Relaxed crystal structures

MgInGaTe4 (I-4), relaxed in r2SCAN+rVV10:
{"group": "I-4", "cell": {"a": 6.188, "c": 12.222}, "sites": [["Mg", "2a", 0, 0, 0], ["In", "2c", 0, 0.5, 0.25], ["Ga", "2b", 0, 0, 0.5], ["Te", "8g", 0.2129, 0.2623, 0.6312]]}
